Relaxed surfaces of NdMgNi4 (F-43m)

Miller indices refer to the conventional cell with roughly a = 7.1 Å. A slab's termination, or an adsorbate's site, needn't be the most stable one. Unless it was free, the lattice is the bulk crystal's, which may come from another functional.

A (111) slab with H added as an adsorbate (1 H, 4 Mg, 4 Nd and 16 Ni atoms), relaxed in RPBE with the first 15 atoms held:
25
Lattice="5.0729 0 0 0 8.7866 0 0 0 23.8041" pbc="T T F"
Ni 2.536 4.407 6.702
Mg 0 3.172 7.009
Mg 2.536 7.18 7.079
Ni 2.536 2.885 8.534
Ni 1.259 0.701 8.596
Ni 3.813 0.701 8.596
Ni 1.262 5.147 8.575
Ni 3.811 5.147 8.575
Ni 0 7.347 8.604
Nd 0 2.929 10.115
Nd 2.536 7.322 10.115
Ni 2.536 1.464 10.652
Ni 0 5.858 10.652
Mg 0 0 11.15
Mg 2.536 4.393 11.15
Ni 1.279 2.173 12.637
Ni 0.001 4.42 12.638
Ni 3.791 2.179 12.674
Ni 1.276 6.606 12.688
Ni 3.807 6.614 12.684
Ni 2.539 8.78 12.682
Nd 0.017 0.098 14.268
Nd 2.499 4.275 14.366
Ni 0.036 2.965 14.591
H 0.625 3.4 15.965

A (111) slab with H added as an adsorbate (1 H, 4 Mg, 4 Nd and 16 Ni atoms), relaxed in RPBE with the first 15 atoms held:
25
Lattice="5.0729 0 0 0 8.7866 0 0 0 23.8041" pbc="T T F"
Ni 0 2.911 6.739
Nd 0 0.012 7.043
Nd 2.536 4.388 6.991
Ni 1.287 2.171 8.645
Ni 3.786 2.171 8.645
Ni 0 4.427 8.629
Ni 1.272 6.611 8.62
Ni 3.801 6.611 8.62
Ni 2.536 8.776 8.634
Mg 0 0 10.154
Mg 2.536 4.393 10.154
Ni 2.536 1.464 10.652
Ni 0 5.858 10.652
Nd 0 2.929 11.189
Nd 2.536 7.322 11.189
Ni 1.283 0.717 12.736
Ni 3.79 0.717 12.736
Ni 2.536 2.892 12.74
Ni 1.265 5.144 12.711
Ni 3.808 5.144 12.711
Ni 0 7.325 12.742
H 0 0.01 13.604
Mg 2.537 7.145 14.225
Mg 0 3.237 14.299
Ni 2.536 4.404 14.59

A (111) slab with N added as an adsorbate (4 Mg, 1 N, 4 Nd and 16 Ni atoms), relaxed in RPBE with the first 15 atoms held:
25
Lattice="5.0729 0 0 0 8.7866 0 0 0 23.8041" pbc="T T F"
Ni 2.536 4.407 6.702
Mg 0 3.172 7.009
Mg 2.536 7.18 7.079
Ni 2.536 2.885 8.534
Ni 1.259 0.701 8.596
Ni 3.813 0.701 8.596
Ni 1.262 5.147 8.575
Ni 3.811 5.147 8.575
Ni 0 7.347 8.604
Nd 0 2.929 10.115
Nd 2.536 7.322 10.115
Ni 2.536 1.464 10.652
Ni 0 5.858 10.652
Mg 0 0 11.15
Mg 2.536 4.393 11.15
Ni 2.539 0.055 12.717
Ni 1.285 2.173 12.678
Ni 3.791 2.173 12.678
Ni 0.001 4.411 12.68
Ni 1.228 6.575 12.72
Ni 3.847 6.576 12.722
N 2.536 7.349 13.842
Nd 2.537 4.471 14.336
Nd 0.007 8.716 14.314
Ni 0.002 2.902 14.582

A (111) slab with N added as an adsorbate (4 Mg, 1 N, 4 Nd and 16 Ni atoms), relaxed in RPBE with the first 15 atoms held:
25
Lattice="5.0729 0 0 0 8.7866 0 0 0 23.8041" pbc="T T F"
Ni 0 2.911 6.739
Nd 0 0.012 7.043
Nd 2.536 4.388 6.991
Ni 1.287 2.171 8.645
Ni 3.786 2.171 8.645
Ni 0 4.427 8.629
Ni 1.272 6.611 8.62
Ni 3.801 6.611 8.62
Ni 2.536 8.776 8.634
Mg 0 0 10.154
Mg 2.536 4.393 10.154
Ni 2.536 1.464 10.652
Ni 0 5.858 10.652
Nd 0 2.929 11.189
Nd 2.536 7.322 11.189
Ni 2.536 2.92 12.745
Ni 1.269 5.143 12.71
Ni 3.804 5.143 12.71
Ni 1.289 0.744 12.848
Ni 3.784 0.744 12.848
Ni 0 7.291 12.803
N 0 8.758 13.824
Mg 0 3.316 14.331
Mg 2.536 7.072 14.272
Ni 2.536 4.417 14.618

A (111) slab (4 Mg, 4 Nd and 16 Ni atoms), relaxed in RPBE with the first 15 atoms held:
24
Lattice="5.0729 0 0 0 8.7866 0 0 0 23.8041" pbc="T T F"
Ni 0 2.911 6.739
Nd 0 0.012 7.043
Nd 2.536 4.388 6.991
Ni 1.287 2.171 8.645
Ni 3.786 2.171 8.645
Ni 0 4.427 8.629
Ni 1.272 6.611 8.62
Ni 3.801 6.611 8.62
Ni 2.536 8.776 8.634
Mg 0 0 10.154
Mg 2.536 4.393 10.154
Ni 2.536 1.464 10.652
Ni 0 5.858 10.652
Nd 0 2.929 11.189
Nd 2.536 7.322 11.189
Ni 1.259 0.704 12.708
Ni 3.814 0.704 12.708
Ni 1.261 5.148 12.729
Ni 3.812 5.148 12.729
Ni 0 7.348 12.698
Ni 2.536 2.886 12.767
Mg 2.536 7.184 14.223
Mg 0 3.169 14.294
Ni 2.536 4.407 14.599
